Relaxed structures from a DFT study of SO2 adsorbed on amorphous SiO2 with 4.1 OH per nm²

They can include metastable forms and reference structures, such as a clean host or a free molecule. Learned potentials proposed many of the starting structures, and made any amorphous part.

A slab (H12O62SSi29), relaxed in r2SCAN+rVV10 with the first 34 atoms held:
104
Lattice="12.0481 0 0 -0.1842 12.0409 0 0 0 28" pbc="T T F"
H 6.495 8.504 5
H 1.397 2.37 5.221
H 5.891 4.253 5.189
H 11.44 11.547 5.236
O 0.269 11.591 5.618
O 0.771 2.226 5.933
O 8.161 3.645 6.092
H 10.633 4.226 6.212
Si 6.606 3.958 6.436
Si 6.571 8.685 6.449
Si 0.771 0.764 6.654
O 7.192 10.182 6.744
H 2.94 4.14 6.884
Si 9.444 3.98 7.027
O 5.941 2.668 7.147
O 7.549 7.546 7.092
O 5.076 8.57 7.086
O 2.237 0.405 7.21
O 6.488 5.182 7.481
O 9.145 0.083 7.704
O 11.695 0.874 7.784
O 9.067 5.368 7.81
O 3.884 10.753 7.875
O 9.703 2.679 7.951
Si 7.654 6.183 7.968
Si 7.948 10.878 8
Si 3.326 0.06 8.346
Si 10.2 1.178 8.301
Si 4.285 9.267 8.312
O 8.806 9.659 8.647
O 2.967 8.441 8.835
O 6.863 11.426 9.101
O 5.329 9.28 9.562
O 2.308 11.819 9.685
Si 3.019 4.292 8.328
O 3.008 5.887 8.458
O 4.469 1.166 8.662
Si 5.369 2.514 8.668
O 4.388 3.747 8.99
O 1.814 3.573 9.148
O 7.324 6.419 9.535
Si 2.852 7.018 9.57
O 6.535 2.624 9.801
O 10.353 1.093 9.902
Si 9.197 9.475 10.216
O 1.409 6.774 10.275
O 10.68 10.008 10.509
O 11.735 3.267 10.551
O 4.138 7.024 10.571
Si 1.3 3.305 10.659
O 9.006 7.96 10.711
Si 7.106 11.488 10.706
O 9.046 3.176 10.783
Si 10.453 2.355 10.922
Si 4.965 8.396 10.909
O 7.962 0.862 11.035
Si 7.609 2.435 11.007
Si 7.662 7.08 10.966
Si 2.016 0.271 11.144
O 8.177 10.36 11.103
O 1.957 1.915 11.243
O 0.342 11.782 11.39
O 6.411 7.993 11.489
O 1.709 4.562 11.637
Si 1.186 6.116 11.746
O 5.864 11.318 11.728
O 3.969 9.248 11.848
Si 11.418 10.579 11.828
O 7.949 6.044 12.164
O 2.784 11.62 12.259
O 10.735 1.823 12.412
O 11.728 6.119 12.355
O 0.215 9.314 12.376
O 7.108 2.767 12.508
O 1.97 7.176 12.707
O 10.369 11.242 12.895
Si 3.376 10.268 12.956
Si 1.169 8.45 13.37
Si 5.952 11.28 13.381
Si 10.285 0.713 13.504
H 8.034 10.465 13.586
Si 8.256 6.441 13.726
O 8.724 0.968 13.805
Si 11.209 6.582 13.849
O 9.719 7.168 13.75
O 6.2 0.741 13.936
Si 7.357 1.869 13.869
O 2.279 9.5 13.877
O 7.134 10.277 13.876
O 4.576 10.668 13.938
H 7.047 8.314 14.149
S 2.453 2.716 14.352
O 7.125 7.374 14.369
O 0.163 7.739 14.426
O 1.905 1.399 14.548
O 8.375 5.08 14.61
O 1.608 3.841 14.665
O 11.123 5.298 14.843
H -0.003 0.902 14.888
O 11.082 0.917 14.886
H 11.884 4.714 14.942
H 9.281 4.907 14.919
H 7.528 3.708 15.07
O 7.229 2.781 15.169

A slab (H12O62SSi29), relaxed in r2SCAN+rVV10 with the first 34 atoms held:
104
Lattice="12.0481 0 0 -0.1842 12.0409 0 0 0 28" pbc="T T F"
H 6.495 8.504 5
H 1.397 2.37 5.221
H 5.891 4.253 5.189
H 11.44 11.547 5.236
O 0.269 11.591 5.618
O 0.771 2.226 5.933
O 8.161 3.645 6.092
H 10.633 4.226 6.212
Si 6.606 3.958 6.436
Si 6.571 8.685 6.449
Si 0.771 0.764 6.654
O 7.192 10.182 6.744
H 2.94 4.14 6.884
Si 9.444 3.98 7.027
O 5.941 2.668 7.147
O 7.549 7.546 7.092
O 5.076 8.57 7.086
O 2.237 0.405 7.21
O 6.488 5.182 7.481
O 9.145 0.083 7.704
O 11.695 0.874 7.784
O 9.067 5.368 7.81
O 3.884 10.753 7.875
O 9.703 2.679 7.951
Si 7.654 6.183 7.968
Si 7.948 10.878 8
Si 3.326 0.06 8.346
Si 10.2 1.178 8.301
Si 4.285 9.267 8.312
O 8.806 9.659 8.647
O 2.967 8.441 8.835
O 6.863 11.426 9.101
O 5.329 9.28 9.562
O 2.308 11.819 9.685
Si 3.011 4.287 8.331
O 2.989 5.881 8.471
O 4.47 1.165 8.662
Si 5.367 2.516 8.67
O 4.387 3.749 8.987
O 1.81 3.557 9.146
O 7.32 6.419 9.535
Si 2.844 7.021 9.575
O 6.533 2.621 9.809
O 10.357 1.097 9.902
Si 9.196 9.467 10.213
O 1.4 6.809 10.286
O 10.684 9.989 10.491
O 11.737 3.277 10.564
O 4.134 7.026 10.572
Si 1.306 3.307 10.669
O 8.999 7.956 10.714
Si 7.108 11.489 10.704
O 9.047 3.177 10.785
Si 10.458 2.362 10.917
Si 4.96 8.397 10.909
O 7.972 0.858 11.032
Si 7.612 2.431 11.011
Si 7.654 7.077 10.967
Si 2.011 0.276 11.142
O 8.18 10.359 11.104
O 1.948 1.91 11.235
O 0.334 11.777 11.377
O 6.406 7.995 11.49
O 1.723 4.583 11.609
Si 1.186 6.12 11.745
O 5.865 11.326 11.725
O 3.966 9.255 11.846
Si 11.432 10.557 11.803
O 7.939 6.04 12.165
O 2.763 11.62 12.272
O 10.732 1.81 12.405
O 11.725 6.126 12.352
O 0.238 9.303 12.352
O 7.13 2.748 12.521
O 1.973 7.166 12.723
O 10.362 11.199 12.87
Si 3.368 10.269 12.957
Si 1.173 8.443 13.37
H 7.991 10.357 13.423
Si 5.951 11.273 13.378
Si 10.287 0.672 13.45
Si 8.249 6.441 13.726
O 9.707 7.183 13.742
O 8.743 0.923 13.811
Si 11.197 6.589 13.842
O 7.131 10.253 13.849
Si 7.381 1.847 13.878
O 2.277 9.498 13.883
O 4.569 10.675 13.938
O 6.223 0.723 13.955
H 7.019 8.303 14.146
O 1.003 3.37 14.32
O 7.113 7.366 14.373
O 0.144 7.756 14.419
O 8.383 5.084 14.612
O 11.254 0.905 14.744
S 1.595 2.139 14.796
H 11.812 4.636 14.807
O 11.114 5.311 14.839
H 9.298 4.927 14.909
H 7.572 3.691 15.072
O 7.316 2.753 15.184
H 11.117 0.384 15.539
O 1.685 1.942 16.213

A slab (H12O62SSi29), relaxed in r2SCAN+rVV10 with the first 34 atoms held:
104
Lattice="12.0481 0 0 -0.1842 12.0409 0 0 0 28" pbc="T T F"
H 6.495 8.504 5
H 1.397 2.37 5.221
H 5.891 4.253 5.189
H 11.44 11.547 5.236
O 0.269 11.591 5.618
O 0.771 2.226 5.933
O 8.161 3.645 6.092
H 10.633 4.226 6.212
Si 6.606 3.958 6.436
Si 6.571 8.685 6.449
Si 0.771 0.764 6.654
O 7.192 10.182 6.744
H 2.94 4.14 6.884
Si 9.444 3.98 7.027
O 5.941 2.668 7.147
O 7.549 7.546 7.092
O 5.076 8.57 7.086
O 2.237 0.405 7.21
O 6.488 5.182 7.481
O 9.145 0.083 7.704
O 11.695 0.874 7.784
O 9.067 5.368 7.81
O 3.884 10.753 7.875
O 9.703 2.679 7.951
Si 7.654 6.183 7.968
Si 7.948 10.878 8
Si 3.326 0.06 8.346
Si 10.2 1.178 8.301
Si 4.285 9.267 8.312
O 8.806 9.659 8.647
O 2.967 8.441 8.835
O 6.863 11.426 9.101
O 5.329 9.28 9.562
O 2.308 11.819 9.685
Si 3.014 4.293 8.33
O 3.012 5.89 8.457
O 4.472 1.165 8.661
Si 5.367 2.515 8.669
O 4.384 3.747 8.988
O 1.807 3.591 9.157
O 7.318 6.417 9.539
Si 2.852 7.018 9.569
O 6.533 2.631 9.805
O 10.36 1.098 9.903
Si 9.197 9.471 10.214
O 1.411 6.779 10.28
O 10.692 9.974 10.488
O 11.737 3.277 10.569
O 4.136 7.028 10.575
Si 1.305 3.307 10.674
O 8.995 7.957 10.715
Si 7.112 11.493 10.705
O 9.053 3.183 10.773
Si 10.458 2.36 10.924
Si 4.957 8.404 10.909
O 7.971 0.867 11.022
Si 7.617 2.439 11.001
Si 7.649 7.087 10.965
Si 2.01 0.277 11.141
O 8.182 10.362 11.098
O 1.95 1.91 11.22
O 0.338 11.768 11.37
O 6.402 8.002 11.496
O 1.716 4.566 11.648
Si 1.199 6.114 11.749
O 5.868 11.337 11.728
O 3.966 9.26 11.848
Si 11.43 10.555 11.802
O 7.922 6.066 12.187
O 2.767 11.625 12.268
O 10.719 1.822 12.417
O 11.742 6.117 12.367
O 0.233 9.298 12.363
O 7.144 2.766 12.514
O 1.985 7.172 12.713
O 10.357 11.203 12.849
Si 3.371 10.28 12.955
Si 1.185 8.448 13.368
Si 5.944 11.309 13.38
Si 10.299 0.668 13.465
Si 8.258 6.497 13.727
O 9.736 7.189 13.727
H 8.036 10.568 13.696
O 8.73 0.898 13.78
Si 11.221 6.596 13.85
Si 7.399 1.856 13.863
O 2.287 9.5 13.884
O 7.126 10.302 13.877
O 4.574 10.684 13.934
O 6.212 0.761 13.95
H 7.034 8.4 13.997
O 7.198 7.52 14.375
O 0.179 7.742 14.432
O 8.324 5.181 14.677
O 11.23 0.875 14.769
O 11.096 5.321 14.858
H 7.564 3.717 15.049
H 11.836 4.735 15.024
H 9.218 5.004 15.014
O 7.376 2.766 15.17
H 11.186 0.181 15.433
O 9.662 10.167 15.67
S 8.934 9.12 16.35
O 9.664 7.95 16.75

A slab (H12O62SSi29), relaxed in r2SCAN+rVV10 with the first 34 atoms held:
104
Lattice="12.0481 0 0 -0.1842 12.0409 0 0 0 28" pbc="T T F"
H 6.495 8.504 5
H 1.397 2.37 5.221
H 5.891 4.253 5.189
H 11.44 11.547 5.236
O 0.269 11.591 5.618
O 0.771 2.226 5.933
O 8.161 3.645 6.092
H 10.633 4.226 6.212
Si 6.606 3.958 6.436
Si 6.571 8.685 6.449
Si 0.771 0.764 6.654
O 7.192 10.182 6.744
H 2.94 4.14 6.884
Si 9.444 3.98 7.027
O 5.941 2.668 7.147
O 7.549 7.546 7.092
O 5.076 8.57 7.086
O 2.237 0.405 7.21
O 6.488 5.182 7.481
O 9.145 0.083 7.704
O 11.695 0.874 7.784
O 9.067 5.368 7.81
O 3.884 10.753 7.875
O 9.703 2.679 7.951
Si 7.654 6.183 7.968
Si 7.948 10.878 8
Si 3.326 0.06 8.346
Si 10.2 1.178 8.301
Si 4.285 9.267 8.312
O 8.806 9.659 8.647
O 2.967 8.441 8.835
O 6.863 11.426 9.101
O 5.329 9.28 9.562
O 2.308 11.819 9.685
Si 3.022 4.293 8.329
O 3.012 5.888 8.459
O 4.468 1.166 8.662
Si 5.37 2.513 8.671
O 4.391 3.748 8.988
O 1.818 3.576 9.153
O 7.321 6.417 9.536
Si 2.854 7.019 9.57
O 6.529 2.616 9.813
O 10.351 1.091 9.901
Si 9.198 9.468 10.213
O 1.411 6.776 10.274
O 11.727 3.272 10.535
O 10.687 9.984 10.494
O 4.137 7.028 10.575
Si 1.292 3.308 10.66
O 9.002 7.955 10.711
Si 7.111 11.488 10.706
O 9.041 3.18 10.769
Si 10.448 2.361 10.91
Si 4.964 8.4 10.911
O 7.968 0.859 11.041
Si 7.61 2.432 11.014
Si 7.657 7.078 10.967
Si 2.005 0.271 11.141
O 8.181 10.358 11.1
O 1.939 1.914 11.245
O 0.331 11.775 11.372
O 6.409 7.995 11.49
O 1.686 4.562 11.645
Si 1.181 6.119 11.744
O 5.867 11.32 11.726
O 3.968 9.261 11.844
Si 11.423 10.561 11.811
O 7.945 6.046 12.169
O 11.718 6.139 12.341
O 2.764 11.628 12.274
O 10.728 1.831 12.4
O 0.234 9.309 12.362
O 7.141 2.76 12.526
O 1.97 7.17 12.711
O 10.352 11.211 12.863
Si 3.374 10.274 12.957
Si 1.176 8.448 13.37
Si 5.962 11.276 13.379
Si 10.321 0.682 13.468
H 8.031 10.424 13.551
Si 8.247 6.45 13.73
O 8.775 0.964 13.83
Si 11.204 6.592 13.839
O 9.712 7.175 13.758
O 6.245 0.728 13.947
Si 7.398 1.858 13.882
O 2.287 9.496 13.881
O 7.134 10.256 13.863
O 4.575 10.685 13.935
O 3.46 3.549 14.043
H 7.038 8.325 14.146
S 2.389 2.64 14.314
O 7.118 7.386 14.37
O 0.157 7.747 14.422
O 8.366 5.094 14.622
O 11.311 0.752 14.742
O 1.1 3.201 14.679
H 11.89 4.685 14.847
O 11.141 5.295 14.821
H 9.274 4.922 14.923
H 11.538 1.617 15.092
H 7.534 3.704 15.079
O 7.302 2.761 15.191

A slab (H12O62SSi29), relaxed in r2SCAN+rVV10 with the first 34 atoms held:
104
Lattice="12.0481 0 0 -0.1842 12.0409 0 0 0 28" pbc="T T F"
H 6.495 8.504 5
H 1.397 2.37 5.221
H 5.891 4.253 5.189
H 11.44 11.547 5.236
O 0.269 11.591 5.618
O 0.771 2.226 5.933
O 8.161 3.645 6.092
H 10.633 4.226 6.212
Si 6.606 3.958 6.436
Si 6.571 8.685 6.449
Si 0.771 0.764 6.654
O 7.192 10.182 6.744
H 2.94 4.14 6.884
Si 9.444 3.98 7.027
O 5.941 2.668 7.147
O 7.549 7.546 7.092
O 5.076 8.57 7.086
O 2.237 0.405 7.21
O 6.488 5.182 7.481
O 9.145 0.083 7.704
O 11.695 0.874 7.784
O 9.067 5.368 7.81
O 3.884 10.753 7.875
O 9.703 2.679 7.951
Si 7.654 6.183 7.968
Si 7.948 10.878 8
Si 3.326 0.06 8.346
Si 10.2 1.178 8.301
Si 4.285 9.267 8.312
O 8.806 9.659 8.647
O 2.967 8.441 8.835
O 6.863 11.426 9.101
O 5.329 9.28 9.562
O 2.308 11.819 9.685
Si 2.961 4.273 8.348
O 2.983 5.869 8.489
Si 5.347 2.515 8.645
O 4.48 1.151 8.659
O 4.332 3.71 9
O 1.736 3.574 9.177
O 7.348 6.429 9.541
Si 2.867 7.021 9.588
O 6.59 2.646 9.678
O 10.271 1.049 9.904
Si 9.25 9.494 10.201
O 1.451 6.789 10.338
O 10.789 9.891 10.417
O 4.168 7.035 10.569
O 11.713 3.105 10.735
Si 1.28 3.256 10.713
O 9.01 8 10.732
Si 7.139 11.511 10.711
O 9.033 3.145 10.9
Si 4.983 8.41 10.917
Si 10.386 2.225 11.016
Si 7.537 2.5 10.976
Si 7.678 7.107 10.967
Si 2.04 0.266 11.149
O 8.325 10.489 11.075
O 7.828 0.928 11.158
O 2.003 1.892 11.243
O 0.354 11.759 11.314
O 6.437 8.03 11.484
O 1.682 4.527 11.658
Si 11.624 10.401 11.694
O 5.912 11.238 11.735
Si 1.212 6.082 11.782
O 4.005 9.245 11.887
O 0.563 9.202 12.113
O 7.963 6.085 12.178
O 6.763 3.027 12.296
O 11.728 6.164 12.323
O 2.779 11.599 12.274
O 10.489 1.53 12.466
O 2.044 7.044 12.809
O 10.651 10.896 12.91
Si 3.416 10.279 12.983
Si 1.29 8.401 13.338
Si 5.994 11.375 13.375
Si 10.805 0.356 13.519
Si 8.205 6.499 13.75
O 6.288 0.879 13.82
Si 6.731 2.419 13.795
Si 11.25 6.591 13.835
O 9.723 7.077 13.843
O 2.362 9.46 13.916
O 4.614 10.772 13.938
O 7.199 10.48 13.985
H 7.212 8.512 14.134
H 8.043 10.915 14.168
O 0.125 0.609 14.327
O 8.329 2.463 14.305
O 7.157 7.565 14.326
O 0.125 7.861 14.328
H 8.584 4.429 14.53
O 9.479 0.306 14.551
O 8 5.182 14.678
O 11.475 5.26 14.729
O 5.797 3.257 14.789
H 0.156 1.394 14.885
H 6.114 4.153 14.97
S 9.014 1.564 15.476
H 11.183 5.219 15.641
O 10.214 2.307 15.805
